Relaxed structures from a DFT study of interstitial Ti inside the layer in free-standing monolayer 2H-WS2

They can include metastable forms and reference structures, such as a clean host or a free molecule. Learned potentials proposed many of the starting structures, and made any amorphous part.

A slab (S72TiW36, charge +2, net moment 2 μB), relaxed in r2SCAN+rVV10:
109
Lattice="19.0199 0 0 -9.5099 16.4717 0 0 0 19" pbc="T T F"
S 0.016 2.175 7.728
S -7.618 15.398 7.728
S 7.647 15.396 7.78
S 6.347 1.843 7.931
S 9.509 1.836 7.928
S 12.667 1.84 7.927
S 15.839 1.845 7.949
S -1.613 4.629 7.935
S 1.613 4.634 7.935
S 4.77 4.575 7.931
S 7.928 4.577 7.93
S 11.088 4.578 7.925
S 14.249 4.58 7.924
S -3.175 7.338 7.916
S 0.003 7.338 7.92
S 3.178 7.334 7.925
S 6.345 7.316 7.927
S 9.509 7.313 7.925
S 12.674 7.317 7.921
S 7.928 10.049 7.926
S 11.092 10.049 7.924
S -4.742 10.053 7.916
S -1.579 10.069 7.919
S 1.586 10.07 7.922
S 4.749 10.055 7.924
S -6.307 12.76 7.935
S -3.153 12.804 7.92
S 0.004 12.81 7.922
S 3.16 12.805 7.923
S 6.315 12.765 7.942
S 9.517 12.794 7.948
S -4.69 15.551 7.935
S -1.568 15.556 7.925
S 1.573 15.557 7.925
S 4.703 15.558 7.942
S 3.175 1.833 7.973
W 0.016 0.009 8.326
W 6.373 0.01 9.495
W 9.512 0.005 9.492
W 12.649 0.011 9.494
W 15.804 0.004 9.51
W -1.598 2.8 9.504
W 1.581 2.816 9.512
W 4.769 2.753 9.507
W 7.931 2.75 9.497
W 11.088 2.752 9.494
W 14.249 2.754 9.496
W 0.002 5.524 9.493
W 3.195 5.513 9.494
W 6.347 5.492 9.496
W 9.51 5.49 9.494
W 12.671 5.494 9.49
W 15.825 5.521 9.486
W -1.585 8.245 9.486
W 1.587 8.247 9.489
W 4.761 8.235 9.492
W 7.928 8.226 9.493
W 11.093 8.226 9.49
W 14.262 8.234 9.485
W 6.334 10.948 9.493
W 12.694 10.944 9.486
W -3.161 10.975 9.486
W 0.002 10.982 9.488
W 3.167 10.978 9.491
W 9.51 10.962 9.495
W -7.883 13.687 9.504
W -4.725 13.711 9.493
W -1.574 13.722 9.489
W 1.581 13.725 9.491
W 4.729 13.711 9.496
W 7.905 13.684 9.51
W -6.28 16.432 9.511
Ti 0.028 0.016 10.763
S -1.622 4.641 11.049
S -6.301 12.746 11.049
S 3.171 1.83 11.054
S 6.354 1.838 11.068
S 9.511 1.834 11.061
S 12.666 1.841 11.062
S 15.838 1.852 11.056
S 1.616 4.648 11.06
S 4.769 4.583 11.068
S 7.931 4.579 11.062
S 11.091 4.58 11.059
S 14.251 4.587 11.057
S -3.176 7.34 11.054
S -0.001 7.344 11.058
S 3.176 7.339 11.058
S 6.344 7.32 11.06
S 9.512 7.315 11.059
S 12.678 7.319 11.055
S 7.927 10.048 11.062
S 11.098 10.048 11.056
S -4.741 10.051 11.054
S -1.581 10.068 11.053
S 1.583 10.07 11.056
S 4.747 10.055 11.059
S -3.15 12.799 11.058
S 0.003 12.807 11.057
S 3.155 12.802 11.062
S 6.308 12.757 11.054
S 9.523 12.79 11.056
S -4.676 15.547 11.06
S -1.566 15.552 11.059
S 1.571 15.555 11.06
S 4.692 15.556 11.054
S 7.627 15.384 11.249
S -0.005 2.214 11.272
S -7.595 15.36 11.271

A slab (S72TiW36, charge +2), relaxed in r2SCAN+rVV10:
109
Lattice="19.0199 0 0 -9.5099 16.4717 0 0 0 19" pbc="T T F"
S -7.542 15.304 7.543
S 7.526 15.437 7.456
S 9.535 12.671 7.67
S 12.681 7.256 7.842
S -4.704 10.002 7.797
S 4.74 10.042 7.843
S 7.893 9.971 7.792
S 11.113 9.957 7.766
S -1.552 10.071 7.846
S -6.232 12.674 7.752
S 6.291 12.733 7.761
S -3.114 12.799 7.829
S 9.472 1.832 7.94
S 12.668 1.845 7.924
S 15.898 1.906 7.947
S 7.884 4.532 7.939
S 11.071 4.537 7.904
S 14.264 4.559 7.906
S 9.488 7.241 7.852
S -3.15 7.31 7.859
S 0.012 7.35 7.907
S 3.18 7.334 7.913
S 6.315 7.255 7.893
S 1.598 10.079 7.869
S 0.02 12.831 7.869
S 3.158 12.821 7.852
S -4.667 15.556 7.857
S -1.572 15.579 7.91
S 1.567 15.579 7.905
S 4.657 15.583 7.855
S 6.264 1.854 7.976
S 4.725 4.523 7.986
S -1.559 4.584 8.005
S 1.585 4.662 7.977
S 3.036 1.859 8.085
S 0.055 1.804 8.4
Ti 9.502 15.879 8.388
W 7.97 13.647 9.21
W 11.142 13.55 9.248
W 15.823 0.013 9.345
W 9.516 10.9 9.302
W 12.706 10.888 9.332
W 7.921 8.193 9.411
W 11.088 8.183 9.385
W 14.264 8.214 9.395
W -1.588 8.272 9.437
W 4.772 8.256 9.45
W -3.156 10.966 9.388
W 0.015 11.001 9.428
W 3.189 10.998 9.421
W 6.349 10.954 9.368
W -4.717 13.677 9.378
W -1.57 13.719 9.437
W 1.596 13.736 9.445
W 4.774 13.725 9.382
W 9.509 -0.001 9.492
W 12.664 0.006 9.472
W 7.89 2.728 9.523
W 11.075 2.737 9.49
W 14.263 2.749 9.493
W -3.199 5.538 9.471
W 6.323 5.469 9.511
W 9.493 5.461 9.467
W 12.665 5.471 9.45
W 0.007 5.599 9.544
W 3.188 5.556 9.53
W 1.596 8.284 9.464
W -6.293 16.307 9.459
W -3.166 16.461 9.486
W 4.683 2.719 9.572
W -1.626 2.852 9.679
W 1.551 3.043 9.711
W 0.65 0.599 10.498
S 8.181 15.644 10.595
S 9.518 12.738 10.816
S -4.755 10.043 10.94
S 11.09 10.029 10.905
S 7.948 10.054 10.924
S -6.321 12.69 10.884
S 6.427 12.835 10.886
S 12.67 1.827 11.05
S 11.085 4.575 11.037
S 14.24 4.596 11.038
S 6.353 7.339 11.023
S 9.512 7.316 10.988
S 12.669 7.322 10.975
S -3.196 7.382 11.002
S 3.203 7.423 11.047
S -1.589 10.102 10.985
S 1.606 10.121 11.005
S 4.793 10.108 10.984
S -3.167 12.774 10.968
S 0.013 12.814 11.005
S 3.216 12.826 10.981
S -4.704 15.457 11.015
S -1.58 15.525 11.037
S 1.595 15.541 11.041
S 4.808 15.536 10.962
S 6.298 1.796 11.094
S 9.499 1.817 11.069
S 15.806 1.77 11.071
S 4.746 4.578 11.105
S 7.922 4.571 11.068
S -1.666 4.78 11.107
S -0.013 7.452 11.052
S -7.686 15.185 11.065
S 2.966 1.661 11.158
S 1.625 4.867 11.19
S -0.095 2.485 11.544

A slab (S72TiW36, net moment 2 μB), relaxed in r2SCAN+rVV10:
109
Lattice="19.0199 0 0 -9.5099 16.4717 0 0 0 19" pbc="T T F"
S 0.001 2.149 7.713
S -7.648 15.396 7.713
S 7.65 15.397 7.714
S 3.174 1.832 7.936
S 6.345 1.837 7.902
S 9.511 1.834 7.899
S 12.676 1.837 7.903
S 15.847 1.832 7.937
S -1.606 4.615 7.915
S 1.608 4.614 7.915
S 4.764 4.576 7.902
S 7.928 4.577 7.9
S 11.093 4.577 7.9
S 14.258 4.576 7.902
S -3.173 7.332 7.893
S 0.001 7.333 7.893
S 3.175 7.332 7.894
S 6.345 7.318 7.899
S 9.511 7.317 7.9
S 12.677 7.318 7.899
S -4.746 10.057 7.894
S -1.581 10.067 7.89
S 1.584 10.067 7.891
S 4.748 10.057 7.894
S 7.929 10.058 7.903
S 11.092 10.058 7.903
S -6.316 12.772 7.915
S -3.158 12.805 7.892
S 0.001 12.808 7.891
S 3.16 12.805 7.893
S 6.318 12.772 7.916
S 9.511 12.807 7.937
S -4.709 15.556 7.915
S -1.572 15.554 7.893
S 1.574 15.554 7.894
S 4.711 15.556 7.916
W 0.002 0 8.409
W 6.372 0.003 9.464
W 9.511 0 9.46
W 12.65 0.003 9.464
W 7.93 2.749 9.464
W 11.092 2.749 9.464
W -1.59 2.791 9.487
W 1.591 2.791 9.487
W 4.766 2.751 9.473
W 14.256 2.751 9.473
W 0.001 5.522 9.468
W 3.189 5.516 9.464
W 6.346 5.492 9.464
W 9.511 5.49 9.464
W 12.675 5.492 9.464
W 15.833 5.516 9.464
W -4.754 8.235 9.46
W -1.584 8.245 9.458
W 1.585 8.245 9.458
W 4.756 8.235 9.46
W 7.927 8.23 9.465
W 11.095 8.23 9.464
W -3.161 10.977 9.458
W 0.001 10.981 9.455
W 3.163 10.977 9.458
W 6.328 10.953 9.465
W 9.511 10.969 9.474
W 12.694 10.953 9.464
W -7.887 13.698 9.487
W -4.727 13.71 9.468
W -1.576 13.721 9.458
W 1.578 13.721 9.458
W 4.729 13.71 9.469
W 7.889 13.698 9.488
W -6.297 16.453 9.487
W 6.299 16.454 9.487
Ti 0.002 0 10.79
S 3.179 1.835 11.027
S 6.353 1.834 11.032
S 9.511 1.831 11.026
S 12.669 1.834 11.032
S 15.842 1.835 11.028
S -1.612 4.635 11.028
S 1.614 4.635 11.028
S 4.765 4.583 11.032
S 7.929 4.577 11.028
S 11.092 4.577 11.028
S 14.256 4.583 11.032
S -3.172 7.338 11.026
S 0.001 7.343 11.029
S 3.174 7.338 11.026
S 6.341 7.32 11.026
S 9.511 7.316 11.028
S 12.68 7.32 11.026
S -4.74 10.055 11.026
S -1.58 10.068 11.022
S 1.581 10.068 11.023
S 4.742 10.055 11.027
S 7.924 10.053 11.033
S 11.098 10.053 11.032
S -6.301 12.757 11.028
S -3.15 12.8 11.029
S 0.001 12.806 11.022
S 3.151 12.8 11.029
S 6.304 12.757 11.028
S 9.511 12.801 11.028
S -1.568 15.55 11.026
S -4.688 15.551 11.027
S 1.569 15.55 11.026
S 4.691 15.551 11.028
S 0.001 2.211 11.287
S -7.594 15.366 11.287
S 7.597 15.366 11.287

A slab (S72TiW36), relaxed in r2SCAN+rVV10:
109
Lattice="19.0199 0 0 -9.5099 16.4717 0 0 0 19" pbc="T T F"
S 0.004 2.183 7.666
S -7.617 15.382 7.665
S 7.734 15.445 7.806
S 6.315 1.832 7.919
S 9.495 1.83 7.908
S 12.665 1.833 7.905
S 15.838 1.851 7.919
S -1.612 4.623 7.912
S 1.596 4.631 7.909
S 4.745 4.552 7.919
S 7.909 4.565 7.912
S 11.077 4.57 7.9
S 14.246 4.578 7.893
S -3.174 7.338 7.879
S 0.002 7.344 7.889
S 3.175 7.331 7.905
S 6.333 7.306 7.908
S 9.497 7.307 7.899
S 12.669 7.313 7.889
S 11.089 10.047 7.893
S -4.741 10.053 7.879
S -1.573 10.072 7.886
S 1.593 10.074 7.894
S 4.755 10.062 7.903
S 7.921 10.05 7.905
S -6.312 12.763 7.911
S -3.148 12.8 7.888
S 0.012 12.813 7.894
S 3.175 12.813 7.903
S 6.339 12.788 7.923
S 9.523 12.789 7.919
S -4.701 15.537 7.908
S -1.573 15.554 7.905
S 1.582 15.557 7.903
S 4.735 15.566 7.924
S 3.121 1.801 7.992
W 0.097 0.055 8.412
W 14.262 8.234 9.447
W 9.513 -0.001 9.468
W 12.662 0.004 9.471
W 15.822 0.032 9.49
W 4.737 2.734 9.497
W 7.911 2.738 9.477
W 11.08 2.746 9.468
W -1.603 2.791 9.484
W 1.498 2.837 9.498
W 14.247 2.756 9.467
W 0 5.537 9.467
W 3.177 5.509 9.474
W 6.328 5.481 9.477
W 9.499 5.483 9.467
W 12.665 5.49 9.457
W 15.823 5.527 9.451
W -1.586 8.249 9.451
W 4.756 8.238 9.469
W 7.919 8.221 9.468
W 11.088 8.222 9.457
W 1.583 8.252 9.461
W 12.699 10.939 9.45
W -3.159 10.972 9.45
W 0.007 10.985 9.456
W 3.172 10.983 9.465
W 6.335 10.962 9.471
W 9.511 10.959 9.467
W -7.893 13.686 9.483
W -4.715 13.702 9.466
W -1.571 13.715 9.461
W 1.588 13.726 9.465
W 4.748 13.721 9.475
W 7.94 13.685 9.49
W -6.303 16.35 9.497
W -3.15 16.468 9.474
Ti 0.151 0.086 10.775
S 3.108 1.794 11.017
S 6.329 1.823 11.048
S 9.502 1.828 11.034
S 12.665 1.838 11.033
S 15.833 1.863 11.033
S -1.63 4.65 11.014
S 4.744 4.569 11.048
S 7.917 4.57 11.036
S 11.086 4.576 11.028
S 14.249 4.59 11.022
S 1.595 4.658 11.045
S -3.178 7.343 11.017
S 3.169 7.341 11.031
S 6.335 7.314 11.034
S 9.507 7.311 11.028
S 12.677 7.318 11.016
S -0.007 7.354 11.029
S -4.74 10.047 11.016
S 7.926 10.048 11.033
S 11.101 10.044 11.022
S -1.579 10.069 11.017
S 1.585 10.075 11.027
S 4.75 10.062 11.034
S -6.298 12.734 11.014
S -3.144 12.787 11.028
S 0.008 12.806 11.027
S 3.166 12.808 11.034
S 6.33 12.779 11.033
S 9.531 12.779 11.033
S -4.678 15.523 11.044
S -1.567 15.544 11.03
S 1.579 15.553 11.034
S 4.723 15.562 11.033
S 7.712 15.433 11.207
S -0.039 2.274 11.335
S -7.559 15.3 11.335

A slab (S72TiW36, charge +1, net moment 1 μB), relaxed in r2SCAN+rVV10:
109
Lattice="19.0199 0 0 -9.5099 16.4717 0 0 0 19" pbc="T T F"
S 0.002 1.829 7.216
S 3.177 1.831 7.199
S 6.339 1.834 7.188
S 9.509 1.833 7.177
S 12.679 1.833 7.179
S 15.848 1.833 7.182
S -1.584 4.577 7.187
S 1.591 4.566 7.199
S 4.757 4.574 7.19
S 7.925 4.578 7.181
S 11.093 4.578 7.176
S 14.263 4.577 7.179
S -3.169 7.322 7.177
S 0.005 7.316 7.184
S 3.174 7.319 7.185
S 6.343 7.321 7.185
S 9.51 7.323 7.181
S 12.679 7.323 7.177
S -4.755 10.067 7.179
S -1.582 10.066 7.177
S 1.59 10.065 7.181
S 4.76 10.066 7.185
S 7.928 10.068 7.19
S 11.092 10.068 7.188
S -6.343 12.813 7.192
S -3.171 12.814 7.182
S 0.003 12.811 7.177
S 3.178 12.812 7.184
S 6.353 12.814 7.199
S 9.514 12.809 7.2
S -7.925 15.559 7.225
S -4.756 15.561 7.192
S -1.584 15.558 7.179
S 1.586 15.557 7.177
S 4.755 15.557 7.187
S 7.927 15.558 7.216
W 6.348 0.002 8.749
W 9.512 0.002 8.74
W 12.675 0.004 8.744
W 7.929 2.748 8.745
W 11.093 2.749 8.74
W 14.261 2.749 8.747
W -3.174 5.496 8.744
W 6.344 5.492 8.749
W 9.511 5.492 8.743
W 12.677 5.493 8.74
W -4.755 8.236 8.74
W -1.583 8.236 8.742
W 1.589 8.236 8.746
W 4.758 8.236 8.749
W 7.927 8.234 8.749
W 11.096 8.234 8.745
W -6.336 10.977 8.749
W -3.167 10.98 8.741
W 0.003 10.981 8.741
W 3.173 10.98 8.746
W -1.581 13.727 8.741
W 1.587 13.727 8.742
W -0.001 0.002 8.772
W 3.191 0.008 8.77
W 15.831 0.018 8.756
W 1.607 2.739 8.767
W 4.762 2.75 8.761
W 17.412 2.755 8.756
W 0 5.49 8.753
W 3.176 5.495 8.754
W 6.341 10.977 8.754
W 9.511 10.976 8.761
W -4.752 13.726 8.753
W 4.757 13.729 8.753
W 7.942 13.714 8.768
W 11.1 13.707 8.771
S 3.191 1.836 10.337
S 6.354 1.832 10.314
S 9.514 1.831 10.305
S 12.672 1.835 10.306
S 15.834 1.841 10.322
S -0.023 1.862 10.334
S -1.596 4.592 10.313
S 1.592 4.586 10.318
S 4.763 4.584 10.318
S 7.931 4.577 10.309
S 11.095 4.577 10.304
S 14.258 4.583 10.306
S -3.171 7.326 10.305
S 0.001 7.325 10.309
S 3.173 7.326 10.314
S 6.343 7.321 10.312
S 9.513 7.318 10.309
S 12.682 7.32 10.305
S -4.748 10.061 10.307
S -1.582 10.066 10.304
S 1.586 10.067 10.307
S 4.753 10.063 10.314
S 7.923 10.057 10.318
S 11.101 10.056 10.314
S -6.321 12.793 10.322
S -3.161 12.808 10.307
S 0.003 12.811 10.304
S 3.168 12.811 10.309
S 6.336 12.802 10.319
S 9.517 12.794 10.337
S -4.728 15.552 10.321
S -1.576 15.555 10.306
S 1.581 15.557 10.305
S 4.736 15.56 10.314
S 7.887 15.563 10.334
S -7.846 15.514 10.39
Ti -9.506 16.47 11.824

A slab (S72TiW36, charge +1, net moment 3 μB), relaxed in r2SCAN+rVV10:
109
Lattice="19.0199 0 0 -9.5099 16.4717 0 0 0 19" pbc="T T F"
S 0 2.177 7.749
S -7.625 15.383 7.749
S 7.629 15.386 7.75
S 3.178 1.835 7.948
S 6.35 1.84 7.918
S 9.511 1.837 7.916
S 12.672 1.84 7.918
S 15.843 1.836 7.948
S -1.612 4.637 7.926
S 1.614 4.637 7.926
S 4.769 4.579 7.918
S 7.93 4.579 7.917
S 11.092 4.579 7.917
S 14.253 4.579 7.918
S -3.175 7.338 7.911
S 0.001 7.343 7.909
S 3.177 7.338 7.911
S 6.346 7.318 7.916
S 9.511 7.316 7.917
S 12.676 7.318 7.916
S -4.742 10.053 7.91
S -1.58 10.069 7.909
S 1.583 10.069 7.909
S 4.745 10.053 7.911
S 7.93 10.054 7.918
S 11.093 10.054 7.917
S -6.3 12.757 7.926
S -3.15 12.801 7.909
S 0.001 12.808 7.909
S 3.153 12.802 7.909
S 6.303 12.758 7.926
S 9.511 12.803 7.948
S -4.687 15.551 7.926
S -1.566 15.554 7.911
S 1.569 15.554 7.911
S 4.69 15.552 7.927
W 0.003 0.002 8.344
W 6.38 0.006 9.48
W 9.511 0.004 9.479
W 12.643 0.006 9.481
W -1.59 2.811 9.494
W 1.592 2.81 9.494
W 4.769 2.753 9.488
W 7.931 2.751 9.483
W 11.091 2.751 9.483
W 14.253 2.754 9.488
W 0.001 5.533 9.482
W 3.195 5.522 9.481
W 6.349 5.493 9.483
W 9.511 5.491 9.483
W 12.674 5.493 9.482
W 15.827 5.522 9.48
W -4.756 8.235 9.479
W -1.584 8.247 9.477
W 1.587 8.248 9.477
W 4.759 8.235 9.479
W 7.928 8.229 9.482
W 11.094 8.229 9.482
W 6.327 10.946 9.481
W 12.696 10.945 9.48
W -3.159 10.976 9.477
W 0.001 10.982 9.476
W 3.162 10.976 9.477
W 9.511 10.967 9.487
W -7.871 13.689 9.494
W -4.718 13.706 9.482
W -1.574 13.722 9.477
W 1.577 13.722 9.477
W 4.721 13.707 9.483
W 7.874 13.689 9.494
W -6.28 16.445 9.494
W 6.283 16.446 9.494
Ti 0.004 0.002 10.747
S 3.179 1.835 11.037
S 6.354 1.837 11.05
S 9.511 1.834 11.046
S 12.668 1.837 11.05
S 15.843 1.836 11.037
S -1.615 4.648 11.042
S 1.617 4.648 11.042
S 4.768 4.584 11.05
S 7.93 4.579 11.048
S 11.092 4.579 11.048
S 14.254 4.584 11.05
S -3.174 7.341 11.046
S 0.001 7.348 11.048
S 3.176 7.341 11.046
S 6.344 7.32 11.046
S 9.511 7.316 11.048
S 12.678 7.32 11.046
S -4.739 10.052 11.046
S -1.579 10.069 11.043
S 1.582 10.069 11.043
S 4.742 10.053 11.046
S 7.925 10.052 11.05
S 11.097 10.052 11.049
S -6.292 12.748 11.041
S 6.295 12.749 11.042
S -3.146 12.799 11.048
S 0.001 12.807 11.043
S 3.149 12.799 11.048
S 9.511 12.802 11.037
S -4.676 15.548 11.041
S 4.679 15.549 11.042
S -1.564 15.552 11.046
S 1.567 15.552 11.046
S 7.601 15.37 11.25
S 0 2.209 11.251
S -7.596 15.367 11.251

A slab (S72TiW36, charge +2, net moment 2 μB), relaxed in HSE06:
109
Lattice="18.9535 0 0 -9.4768 16.4142 0 0 0 19" pbc="T T F"
S 0.023 2.165 7.729
S -7.592 15.351 7.729
S 7.612 15.337 7.779
S 6.325 1.836 7.933
S 9.475 1.829 7.928
S 12.622 1.832 7.926
S 15.782 1.836 7.948
S -1.605 4.607 7.935
S 1.608 4.612 7.937
S 4.753 4.559 7.933
S 7.899 4.561 7.93
S 11.049 4.561 7.924
S 14.199 4.563 7.921
S -3.163 7.311 7.913
S 0.003 7.311 7.918
S 3.167 7.308 7.925
S 6.322 7.29 7.928
S 9.474 7.288 7.924
S 12.63 7.291 7.918
S -4.727 10.019 7.913
S -1.574 10.034 7.916
S 1.581 10.034 7.921
S 4.732 10.02 7.925
S 7.898 10.014 7.927
S 11.052 10.015 7.921
S -6.289 12.72 7.934
S 6.294 12.721 7.945
S 9.481 12.749 7.949
S -3.144 12.761 7.918
S 0.004 12.766 7.921
S 3.149 12.761 7.923
S -4.678 15.5 7.936
S -1.564 15.503 7.925
S 1.567 15.502 7.925
S 4.687 15.504 7.945
S 3.168 1.828 7.974
W 0.007 0.005 8.349
W 6.35 0.009 9.491
W 9.478 0.004 9.488
W 12.603 0.01 9.49
W 15.751 0.003 9.507
W 4.754 2.745 9.504
W 7.903 2.741 9.493
W 11.05 2.743 9.488
W 14.199 2.744 9.489
W -1.593 2.783 9.499
W 1.577 2.8 9.51
W 0.002 5.503 9.488
W 3.183 5.494 9.491
W 6.325 5.473 9.493
W 9.477 5.471 9.488
W 12.627 5.474 9.483
W 15.771 5.5 9.478
W -1.58 8.215 9.478
W 1.581 8.217 9.484
W 4.743 8.206 9.488
W 7.9 8.198 9.489
W 11.054 8.198 9.483
W 14.213 8.205 9.477
W -3.152 10.938 9.478
W 0.002 10.944 9.481
W 3.155 10.94 9.487
W 6.311 10.91 9.49
W 9.476 10.924 9.49
W 12.649 10.908 9.478
W -7.861 13.643 9.499
W 7.877 13.639 9.508
W -4.709 13.664 9.487
W -1.57 13.674 9.483
W 1.575 13.676 9.486
W 4.713 13.663 9.494
W -6.263 16.379 9.509
Ti 0.026 0.015 10.798
S 3.164 1.826 11.048
S 15.78 1.847 11.047
S -1.616 4.622 11.037
S 11.053 4.564 11.048
S 14.202 4.572 11.045
S -3.165 7.313 11.041
S -0.002 7.317 11.047
S 3.164 7.313 11.05
S 9.48 7.29 11.049
S 12.635 7.294 11.042
S -4.726 10.017 11.041
S -1.577 10.032 11.041
S 1.576 10.034 11.046
S 11.061 10.013 11.045
S -6.281 12.704 11.037
S 6.286 12.712 11.047
S 9.49 12.743 11.047
S -3.141 12.753 11.047
S 0.001 12.762 11.046
S -1.561 15.497 11.049
S 4.676 15.502 11.046
S 6.333 1.83 11.06
S 9.478 1.827 11.051
S 12.621 1.835 11.053
S 1.609 4.629 11.051
S 4.752 4.569 11.06
S 7.904 4.563 11.053
S 6.322 7.294 11.052
S 4.729 10.019 11.051
S 7.9 10.012 11.053
S 3.143 12.757 11.054
S -4.663 15.492 11.05
S 1.565 15.5 11.051
S -0.007 2.213 11.271
S -7.563 15.301 11.27
S 7.591 15.326 11.252

A slab (S72TiW36, charge +2), relaxed in HSE06:
109
Lattice="18.9535 0 0 -9.4768 16.4142 0 0 0 19" pbc="T T F"
S -7.521 15.245 7.527
S 7.508 15.377 7.46
S -6.21 12.626 7.733
S 9.495 12.615 7.657
S 9.453 7.211 7.844
S 12.637 7.226 7.832
S -3.139 7.282 7.849
S 7.86 9.931 7.781
S 11.073 9.916 7.753
S -4.687 9.964 7.783
S -1.547 10.037 7.835
S 4.721 10.008 7.834
S 6.265 12.688 7.752
S -3.104 12.756 7.815
S 3.147 12.779 7.845
S -4.657 15.504 7.844
S 9.437 1.825 7.936
S 12.625 1.837 7.922
S 15.846 1.9 7.95
S 7.854 4.513 7.933
S 11.032 4.518 7.898
S 14.215 4.539 7.902
S 6.29 7.226 7.885
S 0.011 7.326 7.898
S 3.168 7.311 7.904
S 1.591 10.047 7.859
S 0.019 12.788 7.86
S -1.571 15.528 7.903
S 1.561 15.527 7.899
S 4.646 15.531 7.852
S 6.235 1.85 7.973
S 4.706 4.504 7.983
S -1.553 4.563 8.005
S 1.578 4.653 7.973
S 3.016 1.86 8.086
S 0.06 1.802 8.41
Ti 9.475 15.823 8.394
W 11.098 13.493 9.224
W 7.942 13.596 9.197
W 15.774 0.012 9.341
W 12.662 10.848 9.312
W 9.48 10.856 9.284
W 12.621 5.449 9.439
W -1.584 8.246 9.422
W 4.754 8.229 9.437
W 7.892 8.161 9.397
W 11.049 8.151 9.369
W 14.214 8.185 9.38
W -3.147 10.928 9.37
W 6.326 10.915 9.354
W 0.013 10.965 9.413
W 3.176 10.961 9.408
W -4.705 13.628 9.358
W -1.568 13.672 9.422
W 1.589 13.688 9.433
W 4.758 13.677 9.372
W -6.279 16.25 9.442
W 12.62 0.004 9.463
W 7.86 2.717 9.515
W 11.035 2.726 9.482
W 14.214 2.738 9.488
W 6.299 5.448 9.501
W 9.459 5.439 9.456
W -3.188 5.52 9.461
W 3.177 5.544 9.52
W 0.005 5.586 9.534
W 1.589 8.259 9.45
W -3.163 16.402 9.474
W -0.004 16.412 9.481
W 4.662 2.71 9.566
W -1.618 2.841 9.681
W 1.548 3.042 9.707
W 0.646 0.618 10.499
S 8.157 15.581 10.586
S 9.486 12.685 10.792
S -4.741 10.009 10.918
S 7.92 10.016 10.904
S 11.052 9.993 10.882
S -6.304 12.644 10.857
S -3.162 12.729 10.946
S 6.406 12.785 10.869
S 4.79 15.48 10.949
S 12.624 1.818 11.037
S 11.046 4.559 11.022
S 14.19 4.582 11.024
S 6.329 7.314 11.006
S 9.479 7.29 10.97
S 12.625 7.297 10.956
S -3.186 7.36 10.984
S -0.016 7.434 11.035
S 3.191 7.404 11.031
S -1.587 10.07 10.964
S 1.598 10.089 10.987
S 4.775 10.074 10.965
S 0.009 12.77 10.986
S 3.204 12.782 10.964
S -7.672 15.123 11.025
S -4.698 15.397 10.994
S -1.58 15.469 11.019
S 1.587 15.485 11.026
S 6.273 1.786 11.08
S 9.464 1.809 11.055
S 15.748 1.76 11.064
S 4.728 4.566 11.092
S 7.893 4.555 11.054
S -1.662 4.771 11.094
S 2.941 1.639 11.15
S 1.62 4.868 11.177
S -0.085 2.509 11.54

A slab (S72TiW36, charge +2), relaxed in HSE06:
109
Lattice="18.9535 0 0 -9.4768 16.4142 0 0 0 19" pbc="T T F"
S 0.023 2.169 7.731
S -7.589 15.348 7.726
S 7.616 15.338 7.797
S 6.325 1.836 7.935
S 9.474 1.829 7.931
S 12.621 1.832 7.93
S 15.78 1.836 7.949
S -1.606 4.608 7.938
S 1.608 4.614 7.94
S 4.753 4.56 7.936
S 7.899 4.561 7.933
S 11.048 4.561 7.927
S 14.199 4.564 7.925
S -3.164 7.311 7.917
S 0.002 7.311 7.922
S 3.166 7.308 7.929
S 6.321 7.291 7.932
S 9.474 7.288 7.928
S 12.629 7.292 7.922
S -4.727 10.019 7.917
S -1.574 10.034 7.921
S 1.58 10.034 7.925
S 4.731 10.02 7.929
S 7.897 10.014 7.931
S 11.051 10.015 7.925
S -6.289 12.719 7.937
S 6.292 12.719 7.949
S -3.144 12.761 7.921
S 0.003 12.765 7.925
S 3.148 12.76 7.928
S -4.678 15.5 7.939
S -1.565 15.502 7.928
S 1.566 15.501 7.928
S 4.686 15.504 7.949
S 3.168 1.829 7.976
S 9.479 12.748 7.951
W 0.014 0.009 8.351
W 6.35 0.009 9.494
W 9.478 0.004 9.491
W 12.602 0.01 9.494
W 15.748 0.006 9.511
W 4.754 2.745 9.507
W 7.902 2.741 9.496
W 11.049 2.743 9.492
W 14.198 2.745 9.493
W -1.594 2.783 9.5
W 1.578 2.801 9.512
W 0.002 5.504 9.491
W 3.183 5.495 9.495
W 6.325 5.473 9.496
W 9.476 5.471 9.492
W 12.626 5.474 9.486
W 15.77 5.5 9.482
W -1.581 8.216 9.482
W 1.58 8.217 9.488
W 4.742 8.206 9.492
W 7.9 8.197 9.492
W 11.054 8.198 9.487
W 14.212 8.206 9.481
W -3.152 10.938 9.482
W 0.001 10.944 9.485
W 3.154 10.939 9.491
W 6.309 10.909 9.495
W 9.476 10.923 9.494
W 12.648 10.907 9.482
W -7.862 13.643 9.501
W 7.877 13.634 9.512
W -4.71 13.664 9.49
W -1.571 13.674 9.487
W 1.574 13.676 9.49
W 4.712 13.663 9.498
W -6.263 16.38 9.511
Ti 0.029 0.016 10.795
S -1.616 4.621 11.04
S 14.201 4.572 11.049
S -3.165 7.313 11.045
S 12.634 7.294 11.046
S -4.726 10.017 11.045
S -1.578 10.032 11.045
S 11.06 10.013 11.049
S -6.282 12.704 11.04
S 0 12.762 11.05
S 3.165 1.827 11.051
S 6.333 1.831 11.063
S 9.478 1.827 11.055
S 12.62 1.835 11.056
S 15.778 1.847 11.05
S 1.609 4.63 11.054
S 4.752 4.569 11.063
S 7.904 4.563 11.056
S 11.053 4.564 11.052
S -0.003 7.317 11.051
S 3.163 7.313 11.054
S 6.322 7.294 11.055
S 9.479 7.289 11.052
S 1.575 10.034 11.05
S 4.728 10.019 11.056
S 7.899 10.012 11.057
S 6.285 12.711 11.051
S 9.489 12.742 11.051
S -3.142 12.754 11.051
S 3.142 12.757 11.058
S -4.663 15.493 11.053
S -1.562 15.497 11.053
S 1.564 15.5 11.055
S 4.674 15.503 11.05
S 7.594 15.327 11.249
S -0.006 2.213 11.272
S -7.561 15.301 11.274
